Relaxed surfaces of Pd3Se8 (R-3)

Miller indices refer to the conventional cell with roughly a = 8.6 Å, c = 10.6 Å. A slab's termination, or an adsorbate's site, needn't be the most stable one. Unless it was free, the lattice is the bulk crystal's, which may come from another functional.

A (10-11) slab (6 Pd and 16 Se atoms), relaxed in r2SCAN with the first 11 atoms held:
22
Lattice="6.1893 0 0 -0.1779 6.1868 0 0 0 24.9495" pbc="T T F"
Se 2.251 0.487 10.232
Se 0.43 3.597 10.279
Pd 2.828 2.91 10.929
Se 5.226 2.224 11.578
Se 3.405 5.333 11.625
Se 2.082 2.143 13.324
Se 0.245 5.235 13.354
Pd 5.834 2.819 14.021
Pd 2.65 5.912 14.021
Se 5.233 0.403 14.687
Se 3.396 3.495 14.717
Se 2.085 2.123 6.935
Se 0.394 5.222 6.914
Pd 5.956 2.902 7.68
Pd 2.682 5.986 7.66
Se 5.266 0.511 8.117
Se 3.517 3.618 8.153
Se 2.051 0.193 16.502
Se 0.199 3.32 16.554
Pd 2.634 2.599 17.019
Se 4.931 1.931 17.724
Se 3.131 4.932 17.833

A (12-32) slab (15 Pd and 40 Se atoms), relaxed in r2SCAN with the first 21 atoms held:
55
Lattice="8.6264 0 0 -0.2552 10.8194 0 0 0 26.5512" pbc="T T F"
Pd 1.519 7.015 11.103
Pd 5.832 7.015 11.103
Se 0.668 1.995 11.623
Se 7.046 4.796 11.8
Se 5.943 1.229 12.214
Se 3.67 4.02 12.376
Se 3.681 6.368 12.366
Pd 3.548 10.604 12.371
Se 1.408 9.16 12.528
Se 0.305 5.592 12.943
Se 6.682 8.394 13.119
Pd 1.519 3.373 13.64
Pd 5.832 3.373 13.64
Se 4.726 9.172 14.16
Se 2.732 1.154 14.337
Se 1.374 8.406 14.752
Se 7.983 0.378 14.914
Se 7.994 2.726 14.903
Pd 7.861 6.962 14.908
Se 5.721 5.517 15.065
Se 4.618 1.95 15.48
Se 2.545 3.148 6.769
Se 5.075 9.05 6.905
Se 4.065 0.19 7.251
Se 1.917 5.408 7.439
Se 0.784 1.801 7.533
Pd 3.792 7.062 7.643
Se 7.142 4.814 8.1
Pd 1.683 10.654 8.588
Pd 5.847 10.662 8.707
Se 5.196 5.537 9.095
Se 2.579 8.455 9.252
Se 8.052 10.043 9.682
Pd 8.252 3.406 9.83
Se 1.689 4.836 9.762
Se 7.964 7.665 9.774
Se 6.089 1.996 9.924
Se 4.54 9.158 10.502
Se 2.683 1.276 10.671
Se 2.383 4.837 15.509
Pd 1.26 10.601 16.162
Pd 5.58 10.555 16.192
Se 0.417 5.526 16.673
Se 6.719 8.315 16.894
Pd 3.584 3.407 17.265
Se 5.821 4.704 17.264
Se 1.45 2.005 17.451
Se 3.41 10.333 17.484
Pd 1.679 7.097 18.022
Se 0.125 9.019 17.98
Se 6.631 1.227 18.136
Pd 4.932 6.807 18.067
Se 3.152 5.348 18.896
Se 3.45 8.512 19.009
Se 4.76 2.085 19.091
